Relaxed structures from a DFT study of these cases:
- Zn on In's site with added H near the interface of amorphous Al2O3 on bixbyite In2O3(001)
- Zn on In's site near the interface of amorphous Al2O3 on bixbyite In2O3(001)

They can include metastable forms and reference structures, such as a clean host or a free molecule. Learned potentials proposed many of the starting structures, and made any amorphous part.

A periodic cell (Al44HIn47O138Zn, charge +2), relaxed in r2SCAN:
231
Lattice="10.1571 0 0 0 10.1571 0 0 0 26.5713" pbc="T T T"
O 6.501 4.017 0.133
O 1.987 4.535 0.284
O 3.896 9.473 0.348
In 2.703 7.767 0.933
In 0.234 9.823 1.048
In 7.896 2.688 1.104
In 0.096 4.967 1.064
In 7.614 7.748 1.122
In 5.316 0.569 1.229
In 2.721 2.784 1.216
In 5.366 5.427 1.252
O 9.336 1.228 2.094
O 6.328 9.09 2.133
O 4.213 4.035 2.233
O 1.202 6.428 2.157
O 4.022 6.789 2.336
O 1.732 9.159 2.411
O 3.679 1.333 2.535
O 8.765 4.126 2.492
O 6.816 6.333 2.533
O 9.086 8.637 2.48
O 6.525 1.73 2.624
O 1.398 3.617 2.684
In 7.844 0.107 3.299
In 2.664 5.243 3.293
In 0.494 7.755 3.648
In 4.927 2.666 3.733
In 9.992 2.668 3.658
In 5.548 7.752 3.652
In 2.676 0.154 3.96
In 7.825 5.221 4.055
O 4.032 8.724 4.742
O 1.352 1.7 4.835
O 6.455 3.672 4.801
O 8.754 1.257 4.861
O 3.653 4.136 4.911
O 1.753 6.337 4.905
O 9.14 6.8 4.881
O 6.823 9.181 4.865
O 1.27 9.107 5.205
O 4.106 1.334 5.273
O 9.227 4.024 5.298
O 6.37 6.433 5.257
In 0.155 0.482 6.191
In 2.688 2.695 6.2
In 7.764 2.655 6.181
In 5.235 4.886 6.182
In 0.185 5.58 6.245
In 2.709 7.795 6.181
In 7.783 7.777 6.227
In 5.248 9.956 6.172
O 6.335 1.332 7.189
O 4.169 6.457 7.181
O 9.214 9.113 7.194
O 1.271 4.05 7.304
O 6.782 4.081 7.516
O 3.679 9.213 7.536
O 1.695 1.301 7.576
O 9.077 1.703 7.643
O 1.397 6.841 7.648
O 6.445 8.73 7.635
O 4.029 3.652 7.654
O 8.816 6.374 7.75
In 2.761 5.276 8.324
In 7.756 0.134 8.414
In 0.416 2.686 8.722
In 5.554 2.661 8.748
In 4.92 7.8 8.746
In 10.057 7.846 8.764
In 7.696 5.162 9.027
In 2.725 0.23 9.056
O 6.804 1.269 9.949
O 9.141 3.775 9.865
O 6.543 6.798 9.868
O 1.367 8.912 9.857
O 3.996 1.762 9.961
O 3.67 6.4 9.955
O 8.734 9.127 9.952
O 1.882 4.335 10.118
O 6.325 4.044 10.285
O 4.14 9.176 10.281
O 1.206 1.505 10.351
H 2.252 5.079 10.62
O 9.878 6.577 10.852
In 5.185 0.557 11.347
In 7.757 2.718 11.287
In 5.233 5.595 11.3
In 2.705 7.932 11.257
In 0.11 10.049 11.32
In 2.659 2.658 11.438
Zn 10.143 4.613 11.404
In 7.694 7.852 11.371
O 0.855 6.677 11.859
O 4.103 4.053 12.226
O 6.221 9.141 12.271
O 9.156 1.403 12.364
O 6.383 1.83 12.641
O 6.731 6.393 12.613
O 1.664 9.214 12.646
O 1.298 3.78 12.739
O 8.661 4.104 12.651
O 3.883 6.859 12.681
O 9.05 8.852 12.674
O 3.587 1.319 12.878
In 7.611 0.161 13.484
In 2.679 5.262 13.468
In 0.332 7.778 13.819
In 4.905 2.743 13.912
In 9.937 2.763 13.934
In 5.441 7.737 13.976
In 7.827 5.319 14.163
In 2.506 0.073 14.321
O 8.816 7.025 14.839
O 3.79 4.285 14.878
O 1.746 6.51 14.89
O 6.897 8.975 14.917
O 4.091 9.011 15.02
O 1.014 1.469 15.075
O 6.676 3.562 15.1
O 8.636 1.138 15.204
O 5.768 1.224 15.204
O 6.037 6.114 15.245
O 9.289 4.185 15.332
O 1.023 9.009 15.43
Al 7.209 1.996 15.813
Al 7.95 8.097 15.967
Al 4.751 0.106 16.099
Al 10.075 0.201 16.11
O 3.31 1.159 16.223
Al 6.045 4.739 16.297
O 1.565 3.871 16.364
Al 3.14 4.685 16.458
Al 1.613 7.307 16.558
Al 1.872 2.072 16.71
Al 0.014 4.774 16.717
O 9.092 9.072 16.941
O 4.684 3.987 17.167
O 0.085 6.503 17.155
O 7.029 7.563 17.35
O 7.474 4.861 17.403
O 2.841 6.113 17.45
O 0.608 1.08 17.54
O 7.281 2.042 17.565
O 5.551 9.873 17.591
O 1.467 8.471 17.963
O 9.756 3.913 18.297
O 2.458 2.81 18.409
Al 7.995 3.441 18.432
Al 7.605 6.311 18.412
Al 9.871 8.132 18.357
Al 4.192 3.136 18.631
Al 5.843 8.259 18.581
Al 6.513 0.776 18.726
O 4.121 7.918 18.91
Al 0.761 0.693 19.283
Al 1.084 3.587 19.336
Al 2.605 8.704 19.295
O 5.013 1.755 19.396
Al 3.295 6.188 19.352
O 6.226 6.581 19.413
O 8.921 6.942 19.441
O 4.268 4.558 19.649
O 6.822 9.372 19.596
O 9.756 9.519 19.605
O 2.474 0.254 19.731
O 6.913 3.886 19.72
O 7.724 1.424 20.027
O 1.851 4.936 20.145
O 0.323 2.19 20.165
O 2.105 7.338 20.27
Al 5.959 5.316 20.611
Al 8.246 9.816 20.66
Al 3.955 0.984 20.795
Al 6.517 2.546 20.931
O 4.299 6.247 21.218
Al 8.588 6.775 21.255
Al 3.739 4.248 21.44
O 3.126 2.48 21.489
Al 9.297 2.258 21.575
Al 1.671 6.176 21.611
O 5.563 1.211 21.745
O 7.334 5.663 21.738
O 5.476 3.936 21.793
O 7.917 8.36 21.798
O 3.76 9.491 21.768
O 9.199 0.525 22.007
O 10.072 6.112 21.998
O 7.79 2.939 22.102
Al 4.013 7.709 22.193
O 0.174 3.383 22.502
O 2.483 4.681 22.629
Al 1.854 2.858 22.806
O 2.415 7.354 22.845
O 1.521 0.974 22.94
Al 6.975 4.227 23.09
Al 2.958 10.143 23.205
Al 6.969 8.285 23.345
Al 0.033 0.072 23.395
Al 9.991 4.951 23.4
Al 5.76 1.177 23.489
O 5.243 7.729 23.489
O 0.136 8.569 23.955
O 6.93 10.011 23.984
O 4.133 0.916 24.123
O 6.199 2.723 24.167
O 8.468 4.663 24.172
O 6.154 5.38 24.175
O 7.976 7.37 24.442
Al 1.78 7.701 24.526
O 1.688 3.17 24.594
O 0.882 5.88 24.565
O 2.518 9.346 24.661
O 9.521 1.055 24.776
Al 4.861 6.361 24.884
Al 2.351 4.885 25.17
O 4.13 4.587 25.296
Al 7.523 5.787 25.258
Al 7.958 0.347 25.371
O 3.16 6.811 25.445
Al 9.479 7.766 25.391
Al 0.497 2.256 25.559
Al 5.295 3.275 25.567
Al 3.255 0.472 25.745
O 6.048 6.733 26.295
O 0.903 8.069 26.335
O 8.642 9.143 26.312
O 4.25 2.01 26.431
O 1.621 1.176 26.522
O 6.978 1.161 26.522
O 8.818 6.331 26.547
O 9.624 3.221 26.565

A periodic cell (Al44HIn47O138Zn, charge +2), relaxed in r2SCAN:
231
Lattice="10.1571 0 0 0 10.1571 0 0 0 26.5713" pbc="T T T"
O 6.514 4.036 0.128
O 2.013 4.53 0.301
O 3.918 9.493 0.35
In 2.725 7.789 0.944
In 7.917 2.707 1.106
In 0.118 4.976 1.082
In 7.639 7.767 1.133
In 0.254 9.845 1.057
In 5.338 0.587 1.234
In 2.74 2.783 1.238
In 5.395 5.442 1.268
O 9.354 1.248 2.098
O 6.348 9.107 2.135
O 4.235 4.045 2.229
O 1.224 6.448 2.152
O 4.044 6.805 2.339
O 1.752 9.178 2.415
O 3.702 1.341 2.544
O 8.774 4.144 2.489
O 6.836 6.354 2.542
O 9.107 8.66 2.483
O 6.546 1.749 2.626
O 1.409 3.636 2.69
In 7.861 0.126 3.309
In 2.684 5.259 3.294
In 4.948 2.68 3.743
In 10.005 2.684 3.667
In 0.512 7.774 3.653
In 5.557 7.771 3.659
In 2.693 0.162 3.977
In 7.827 5.234 4.062
O 1.369 1.708 4.828
O 6.464 3.69 4.816
O 4.04 8.729 4.756
O 8.771 1.272 4.872
O 3.674 4.15 4.897
O 1.765 6.363 4.89
O 9.145 6.819 4.872
O 6.83 9.199 4.866
O 1.282 9.119 5.221
O 4.122 1.347 5.277
O 9.228 4.044 5.282
O 6.363 6.449 5.263
In 0.18 0.511 6.207
In 2.698 2.718 6.193
In 7.791 2.682 6.192
In 5.222 4.905 6.198
In 0.201 5.597 6.226
In 2.711 7.785 6.202
In 7.783 7.79 6.221
In 5.252 9.966 6.179
O 6.357 1.348 7.176
O 1.289 4.066 7.203
O 4.138 6.442 7.213
O 9.214 9.137 7.185
O 6.782 4.093 7.522
O 3.682 9.214 7.542
O 1.723 1.311 7.582
O 6.449 8.743 7.639
O 9.118 1.748 7.664
O 4.03 3.663 7.659
O 8.796 6.392 7.724
O 1.383 6.837 7.665
In 7.774 0.168 8.385
In 2.709 5.241 8.422
In 0.504 2.739 8.742
In 5.547 2.668 8.727
In 4.914 7.797 8.735
In 10.03 7.86 8.745
In 7.704 5.178 9.018
In 2.706 0.203 9.064
O 6.785 1.258 9.934
O 4.008 1.744 9.937
O 9.114 3.777 9.874
O 6.54 6.807 9.873
O 1.354 8.86 9.861
O 1.759 4.108 9.967
O 3.683 6.4 9.958
O 8.727 9.2 9.953
O 6.327 4.05 10.292
O 4.118 9.153 10.297
O 1.218 1.404 10.378
O 9.649 6.664 10.772
In 7.77 2.679 11.209
Zn 0.249 4.628 11.193
In 2.67 7.863 11.22
In 5.161 0.549 11.326
In 2.659 2.698 11.342
In 5.207 5.593 11.277
In 7.676 7.905 11.34
In 0.105 10.05 11.323
O 0.631 6.617 11.781
H 8.095 5.099 11.962
O 4.105 4.037 12.227
O 6.2 9.149 12.289
O 9.169 1.52 12.408
O 8.539 4.39 12.458
O 6.399 1.841 12.614
O 6.737 6.387 12.608
O 1.638 9.124 12.649
O 1.274 3.763 12.742
O 3.866 6.841 12.679
O 9.02 8.923 12.69
O 3.561 1.305 12.849
In 2.69 5.229 13.45
In 7.572 0.184 13.508
In 0.286 7.746 13.777
In 4.886 2.711 13.872
In 10.052 2.693 13.968
In 5.43 7.731 13.953
In 2.518 0.009 14.286
In 7.762 5.341 14.264
O 1.671 6.451 14.827
O 8.774 7.044 14.837
O 3.781 4.234 14.875
O 6.867 8.971 14.937
O 4.09 8.986 15.009
O 1.036 1.364 15.089
O 6.649 3.559 15.109
O 8.644 1.128 15.228
O 5.779 1.2 15.162
O 9.284 4.16 15.218
O 5.971 6.103 15.262
O 1.017 8.928 15.447
Al 7.199 1.989 15.806
Al 7.928 8.104 15.986
Al 4.769 0.079 16.08
Al 10.085 0.147 16.123
O 3.332 1.13 16.212
O 1.516 3.781 16.305
Al 5.981 4.721 16.315
Al 3.09 4.599 16.432
Al 1.532 7.277 16.501
Al 1.89 2.002 16.726
Al 10.135 4.72 16.662
O 9.082 9.054 16.96
O 0.025 6.442 17.104
O 4.635 3.983 17.204
O 7.443 4.844 17.382
O 2.753 6.056 17.357
O 7.025 7.537 17.359
O 0.631 1.015 17.553
O 7.224 2.03 17.551
O 5.543 9.853 17.587
O 1.445 8.373 17.997
O 9.701 3.835 18.217
O 2.432 2.809 18.39
Al 7.944 3.412 18.425
Al 7.606 6.282 18.421
Al 9.847 8.124 18.382
Al 5.833 8.227 18.585
Al 6.478 0.767 18.726
Al 4.153 3.159 18.692
O 4.106 7.833 18.804
Al 3.1 6.108 19.199
Al 0.769 0.666 19.308
Al 1.02 3.578 19.28
Al 2.647 8.679 19.275
O 4.99 1.759 19.401
O 6.254 6.588 19.447
O 8.931 6.923 19.446
O 6.793 9.369 19.605
O 9.744 9.507 19.62
O 2.486 0.224 19.727
O 6.885 3.902 19.713
O 4.153 4.608 19.691
O 7.714 1.43 19.995
O 1.666 5.035 19.961
O 0.326 2.181 20.157
O 2.233 7.33 20.317
Al 5.995 5.37 20.684
Al 8.227 9.821 20.666
Al 3.985 0.982 20.821
Al 6.544 2.552 20.938
Al 8.611 6.787 21.271
O 4.469 6.185 21.442
O 3.178 2.496 21.506
Al 3.838 4.296 21.518
Al 9.328 2.257 21.589
Al 1.673 6.186 21.602
O 5.604 1.203 21.747
O 5.538 3.907 21.801
O 7.403 5.643 21.761
O 7.912 8.364 21.804
O 3.792 9.488 21.777
O 9.211 0.524 22
O 10.092 6.142 22.019
O 7.823 2.932 22.1
Al 4.049 7.694 22.236
O 0.188 3.39 22.499
O 2.434 4.697 22.501
Al 1.87 2.867 22.777
O 1.542 0.977 22.919
O 2.435 7.356 22.861
Al 7.024 4.221 23.111
Al 2.98 10.146 23.208
Al 0.053 0.079 23.393
Al 10.024 4.961 23.41
Al 6.988 8.305 23.374
Al 5.787 1.183 23.496
O 5.261 7.781 23.559
O 0.156 8.58 23.957
O 6.967 10.033 23.992
O 4.156 0.928 24.12
O 6.23 2.731 24.172
O 8.506 4.665 24.19
O 6.191 5.394 24.175
O 8.004 7.38 24.452
Al 1.804 7.712 24.539
O 1.714 3.201 24.567
O 0.92 5.885 24.57
O 2.535 9.362 24.667
O 9.552 1.077 24.768
Al 4.893 6.38 24.887
O 4.143 4.594 25.234
Al 2.372 4.908 25.208
Al 7.551 5.797 25.271
Al 7.991 0.374 25.378
Al 9.501 7.788 25.402
O 3.185 6.819 25.47
Al 0.528 2.283 25.551
Al 5.31 3.292 25.562
Al 3.278 0.49 25.747
O 6.074 6.739 26.303
O 0.926 8.086 26.335
O 8.668 9.166 26.317
O 4.271 2.029 26.43
O 1.646 1.2 26.515
O 7.002 1.182 26.524
O 9.65 3.238 26.563
O 8.844 6.349 26.557

A periodic cell (Al44HIn47O138Zn, charge +2), relaxed in r2SCAN:
231
Lattice="10.1571 0 0 0 10.1571 0 0 0 26.5713" pbc="T T T"
O 6.51 4.023 0.121
O 1.991 4.527 0.282
O 3.903 9.47 0.345
In 2.705 7.767 0.938
In 7.901 2.689 1.104
In 0.103 4.963 1.072
In 7.625 7.748 1.129
In 0.24 9.824 1.054
In 5.321 0.566 1.233
In 2.728 2.779 1.223
In 5.375 5.427 1.253
O 9.341 1.23 2.092
O 1.211 6.433 2.148
O 6.337 9.089 2.134
O 4.224 4.03 2.225
O 4.031 6.789 2.331
O 1.741 9.162 2.412
O 3.689 1.33 2.538
O 8.766 4.127 2.486
O 6.821 6.333 2.534
O 9.096 8.64 2.48
O 6.535 1.73 2.621
O 1.4 3.622 2.679
In 7.853 0.11 3.307
In 2.675 5.242 3.29
In 4.94 2.667 3.738
In 10.001 2.667 3.661
In 5.552 7.75 3.656
In 0.506 7.76 3.651
In 2.689 0.147 3.971
In 7.82 5.216 4.058
O 1.369 1.696 4.825
O 6.46 3.67 4.815
O 4.041 8.713 4.752
O 8.77 1.255 4.869
O 3.67 4.134 4.899
O 1.763 6.347 4.883
O 9.143 6.8 4.872
O 6.83 9.179 4.864
O 1.286 9.104 5.219
O 4.123 1.33 5.275
O 9.226 4.028 5.277
O 6.362 6.431 5.265
In 0.187 0.5 6.207
In 2.701 2.7 6.198
In 7.794 2.665 6.189
In 5.221 4.884 6.203
In 0.203 5.575 6.218
In 2.718 7.768 6.193
In 7.788 7.774 6.222
In 5.258 9.953 6.175
O 6.363 1.331 7.182
O 1.287 4.046 7.205
O 4.137 6.42 7.218
O 9.224 9.121 7.178
O 6.784 4.073 7.52
O 3.69 9.201 7.539
O 1.73 1.298 7.584
O 1.396 6.815 7.647
O 6.46 8.733 7.639
O 9.129 1.736 7.662
O 4.035 3.641 7.673
O 8.808 6.375 7.734
In 7.79 0.159 8.385
In 2.697 5.214 8.429
In 5.565 2.639 8.739
In 4.917 7.786 8.719
In 10.068 7.841 8.727
In 0.509 2.728 8.761
In 7.72 5.143 9.014
In 2.727 0.202 9.067
O 9.108 3.753 9.878
O 6.533 6.787 9.858
O 1.389 8.842 9.853
O 8.767 9.167 9.924
O 6.817 1.233 9.959
O 4.036 1.723 9.959
O 1.741 4.104 9.989
O 3.671 6.391 9.955
O 6.339 4.019 10.292
O 4.147 9.137 10.297
O 1.25 1.388 10.377
O 9.77 6.617 10.79
In 5.186 5.55 11.212
In 2.704 7.855 11.234
In 5.197 0.504 11.339
In 2.676 2.696 11.346
In 7.801 2.68 11.27
Zn 0.181 4.599 11.275
In 7.731 7.888 11.271
In 0.149 10.011 11.312
O 0.735 6.633 11.82
H 7.631 5.409 12.04
O 4.149 4.021 12.237
O 6.219 9.017 12.299
O 9.191 1.386 12.376
O 7.022 6.101 12.394
O 6.415 1.761 12.635
O 8.718 4.133 12.629
O 4.005 6.827 12.675
O 9.053 8.835 12.656
O 1.695 9.124 12.654
O 1.365 3.764 12.766
O 3.589 1.3 12.864
In 7.644 0.128 13.471
In 2.744 5.233 13.46
In 0.34 7.747 13.795
In 4.916 2.704 13.88
In 9.994 2.748 13.887
In 5.374 7.8 14.051
In 2.491 0.078 14.299
In 7.935 5.246 14.293
O 8.827 7.022 14.845
O 3.881 4.315 14.899
O 1.784 6.504 14.854
O 6.898 8.965 14.917
O 1.013 1.451 15.079
O 6.696 3.536 15.087
O 6.079 6.096 15.132
O 4.044 9.022 15.09
O 8.633 1.093 15.206
O 5.755 1.215 15.214
O 9.343 4.103 15.367
O 1.015 8.991 15.418
Al 7.215 1.964 15.809
Al 7.952 8.092 15.97
Al 4.721 0.139 16.137
Al 10.072 0.182 16.11
O 3.302 1.187 16.238
Al 5.998 4.726 16.236
O 1.597 3.86 16.35
Al 3.157 4.677 16.46
Al 1.626 7.31 16.535
Al 1.86 2.067 16.723
Al 0.058 4.752 16.734
O 9.091 9.05 16.95
O 0.111 6.483 17.131
O 4.689 3.979 17.181
O 6.993 7.543 17.319
O 7.447 4.861 17.353
O 2.858 6.116 17.432
O 0.598 1.07 17.541
O 7.288 2.028 17.559
O 5.547 9.875 17.6
O 1.471 8.464 17.952
O 9.753 3.911 18.296
O 2.444 2.809 18.419
Al 7.983 3.45 18.4
Al 7.584 6.299 18.389
Al 9.881 8.119 18.361
Al 4.182 3.13 18.64
Al 5.837 8.255 18.58
Al 6.518 0.771 18.733
O 4.117 7.919 18.906
Al 0.757 0.688 19.288
Al 2.601 8.704 19.292
O 5.011 1.75 19.394
Al 1.077 3.583 19.354
Al 3.294 6.188 19.355
O 6.218 6.576 19.4
O 8.91 6.927 19.415
O 4.26 4.555 19.65
O 6.834 9.357 19.584
O 9.762 9.506 19.608
O 2.471 0.253 19.725
O 6.915 3.887 19.7
O 7.718 1.411 20.03
O 1.841 4.944 20.135
O 0.315 2.183 20.166
O 2.097 7.339 20.263
Al 5.958 5.316 20.605
Al 8.249 9.81 20.663
Al 3.957 0.981 20.798
Al 6.521 2.547 20.926
O 4.299 6.252 21.21
Al 8.587 6.769 21.243
Al 3.744 4.245 21.441
O 3.126 2.48 21.483
Al 9.299 2.255 21.583
Al 1.671 6.178 21.611
O 5.565 1.212 21.743
O 7.335 5.66 21.724
O 5.48 3.934 21.783
O 7.918 8.354 21.791
O 3.76 9.491 21.764
O 9.201 0.521 22.007
O 10.07 6.111 21.99
O 7.793 2.942 22.094
Al 4.016 7.71 22.195
O 0.178 3.385 22.497
O 2.484 4.681 22.616
Al 1.856 2.857 22.806
O 2.416 7.356 22.841
O 1.524 0.972 22.933
Al 6.978 4.226 23.09
Al 2.96 10.142 23.205
Al 6.974 8.284 23.346
Al 0.037 0.07 23.397
Al 9.992 4.953 23.399
Al 5.765 1.175 23.489
O 5.247 7.732 23.486
O 0.138 8.567 23.952
O 6.938 10.012 23.98
O 4.137 0.915 24.119
O 6.2 2.726 24.159
O 8.469 4.662 24.167
O 6.157 5.386 24.165
O 7.981 7.367 24.44
Al 1.782 7.7 24.529
O 1.692 3.169 24.589
O 0.888 5.877 24.557
O 2.521 9.346 24.659
O 9.527 1.056 24.773
Al 4.864 6.357 24.885
Al 2.356 4.884 25.174
O 4.135 4.583 25.284
Al 7.523 5.785 25.262
Al 7.964 0.348 25.372
O 3.163 6.806 25.441
Al 9.481 7.766 25.393
Al 0.503 2.257 25.562
Al 5.299 3.272 25.567
Al 3.26 0.471 25.747
O 6.052 6.731 26.291
O 0.908 8.069 26.329
O 8.646 9.144 26.311
O 4.255 2.008 26.429
O 1.627 1.175 26.52
O 6.979 1.167 26.515
O 8.822 6.332 26.546
O 9.627 3.223 26.56

A periodic cell (Al44HIn47O138Zn, charge +1, net moment 1 μB), relaxed in r2SCAN:
231
Lattice="10.1571 0 0 0 10.1571 0 0 0 26.5713" pbc="T T T"
O 6.699 4.113 0.055
O 2.118 4.524 0.15
O 3.899 9.339 0.318
In 0.187 4.934 1.007
In 2.63 7.719 0.978
In 0.214 9.791 1.069
In 7.955 2.704 1.167
In 2.756 2.761 1.183
In 5.307 5.398 1.171
In 7.628 7.707 1.177
In 5.26 0.492 1.297
O 9.323 1.22 2.073
O 1.214 6.404 2.116
O 6.333 9.068 2.132
O 4.261 3.969 2.191
O 4.002 6.742 2.304
O 1.722 9.132 2.409
O 3.666 1.297 2.543
O 8.817 4.148 2.473
O 6.764 6.282 2.492
O 9.093 8.635 2.465
O 6.526 1.713 2.585
O 1.405 3.617 2.591
In 7.847 0.106 3.343
In 2.687 5.208 3.312
In 10.021 2.681 3.684
In 0.497 7.734 3.664
In 5.524 7.716 3.668
In 4.944 2.649 3.766
In 2.671 0.134 4.003
In 7.808 5.208 4.044
O 4.014 8.699 4.738
O 1.373 1.704 4.818
O 6.468 3.659 4.813
O 9.114 6.797 4.787
O 6.8 9.168 4.841
O 8.773 1.269 4.853
O 3.682 4.117 4.881
O 1.747 6.34 4.858
O 9.231 4.024 5.246
O 6.339 6.419 5.221
O 1.262 9.102 5.205
O 4.112 1.316 5.268
In 0.173 0.493 6.236
In 2.705 2.695 6.233
In 7.8 2.695 6.236
In 5.243 4.889 6.243
In 0.171 5.579 6.227
In 2.687 7.765 6.221
In 7.772 7.766 6.213
In 5.244 9.953 6.208
O 6.351 1.359 7.166
O 1.289 4.045 7.188
O 4.117 6.433 7.188
O 9.2 9.108 7.174
O 8.748 6.352 7.542
O 3.655 9.205 7.535
O 1.73 1.286 7.58
O 9.135 1.726 7.635
O 6.819 4.125 7.56
O 1.35 6.815 7.639
O 6.425 8.74 7.615
O 4.045 3.66 7.656
In 7.769 0.161 8.386
In 2.696 5.24 8.438
In 0.507 2.732 8.777
In 5.582 2.71 8.777
In 4.877 7.796 8.755
In 9.961 7.769 8.781
In 2.689 0.173 9.105
In 7.812 5.246 9.104
O 6.431 6.836 9.845
O 6.793 1.269 9.92
O 4.015 1.754 9.934
O 9.139 3.681 9.869
O 1.337 8.771 9.879
O 8.741 9.245 9.941
O 1.723 4.147 9.977
O 3.653 6.391 9.956
O 6.387 4.074 10.318
O 9.206 6.436 10.348
O 4.092 9.158 10.316
O 1.254 1.371 10.352
In 7.835 2.68 11.205
Zn 0.272 4.985 11.162
In 5.187 0.548 11.32
In 2.644 2.719 11.34
In 5.253 5.625 11.278
In 2.673 7.811 11.288
In 7.748 7.822 11.27
In 0.133 10.023 11.304
H 8.146 5.064 12.007
O 4.125 4.058 12.167
O 6.289 9.154 12.232
O 1.239 6.438 12.301
O 9.209 1.47 12.416
O 8.642 4.377 12.494
O 6.451 1.849 12.598
O 6.847 6.364 12.612
O 4.042 6.892 12.686
O 9.097 8.829 12.654
O 1.685 9.21 12.652
O 1.336 3.673 12.767
O 3.624 1.335 12.85
In 7.672 0.178 13.426
In 2.702 5.283 13.367
In 4.938 2.789 13.804
In 0.408 7.734 13.762
In 5.508 7.786 13.919
In 10.094 2.716 13.959
In 2.565 0.072 14.261
In 7.876 5.375 14.278
O 3.921 4.365 14.822
O 8.94 7.038 14.916
O 6.969 9.005 14.875
O 4.157 9.095 15.015
O 1.11 1.408 15.132
O 6.737 3.612 15.063
O 8.705 1.16 15.207
O 5.81 1.3 15.161
O 2.082 6.288 15.237
O 9.395 4.192 15.303
O 6.104 6.205 15.283
O 1.104 8.908 15.433
Al 7.266 2.037 15.773
Al 7.987 8.133 15.945
Al 4.779 0.221 16.065
Al 10.154 0.183 16.113
Al 5.945 4.741 16.209
Al 3.075 4.986 16.276
O 3.374 1.235 16.363
O 1.639 3.899 16.436
Al 1.687 7.366 16.634
Al 0.092 4.798 16.735
Al 1.92 2.116 16.789
O 9.121 9.092 16.935
O 4.609 4.098 17.159
O 0.162 6.521 17.247
O 7.439 4.887 17.339
O 7.041 7.652 17.349
O 7.318 2.108 17.541
O 5.649 9.989 17.516
O 0.604 1.111 17.56
O 3.017 6.255 17.579
O 1.418 8.568 17.984
O 9.773 3.976 18.35
Al 9.828 8.117 18.338
Al 7.996 3.522 18.4
Al 7.44 6.311 18.362
O 2.395 2.819 18.543
Al 5.858 8.437 18.471
Al 4.121 3.221 18.59
Al 6.526 0.873 18.697
O 4.171 8.223 18.943
O 5.929 6.502 19.222
Al 0.709 0.712 19.293
Al 3.773 6.414 19.275
Al 2.558 8.756 19.285
O 4.996 1.837 19.382
O 8.746 6.943 19.425
Al 1.06 3.59 19.47
O 6.811 9.429 19.576
O 9.72 9.508 19.633
O 6.9 3.952 19.7
O 4.175 4.582 19.706
O 2.408 0.279 19.776
O 7.692 1.464 20.021
O 2.171 7.248 20.109
O 0.247 2.182 20.219
O 1.782 4.709 20.643
Al 5.868 5.292 20.595
Al 8.209 9.868 20.65
Al 3.912 1.003 20.759
Al 6.475 2.573 20.891
O 4.362 6.351 21.189
Al 8.461 6.804 21.228
Al 1.508 6.308 21.436
O 3.068 2.415 21.53
Al 3.591 4.21 21.479
Al 9.278 2.293 21.643
O 5.538 1.202 21.713
O 7.18 5.746 21.741
O 5.408 3.925 21.773
O 7.869 8.403 21.788
O 3.709 9.483 21.759
O 9.118 0.554 22.045
O 9.951 6.144 21.951
O 7.757 3.016 22.064
Al 3.96 7.73 22.176
O 0.183 3.377 22.619
O 2.32 7.295 22.732
Al 1.88 2.785 22.917
O 1.456 0.909 22.965
Al 6.827 4.218 23.075
O 2.805 4.449 23.07
Al 2.909 10.119 23.191
Al 6.97 8.323 23.338
Al 10.118 0.04 23.404
Al 5.702 1.155 23.448
Al 9.876 4.965 23.381
O 5.222 7.82 23.473
O 0.058 8.527 23.942
O 6.895 10.025 23.997
O 4.096 0.861 24.126
O 6.173 2.697 24.121
O 8.314 4.697 24.123
O 5.913 5.331 24.246
O 0.853 5.796 24.49
O 7.867 7.319 24.451
Al 1.715 7.585 24.476
O 2.529 9.217 24.609
O 1.737 2.975 24.691
O 9.48 1.023 24.799
Al 2.47 4.76 24.938
Al 4.911 6.66 24.859
O 3.182 6.643 25.239
Al 7.897 0.386 25.391
Al 7.424 5.684 25.365
Al 9.39 7.75 25.39
Al 0.5 2.155 25.599
O 4.29 4.359 25.589
Al 3.235 0.354 25.742
Al 5.537 2.993 25.728
O 6.019 6.793 26.298
O 0.88 7.986 26.279
O 8.57 9.159 26.316
O 6.87 1.357 26.414
O 1.61 1.045 26.543
O 4.269 1.863 26.47
O 8.793 6.315 26.535
O 9.665 3.203 26.552
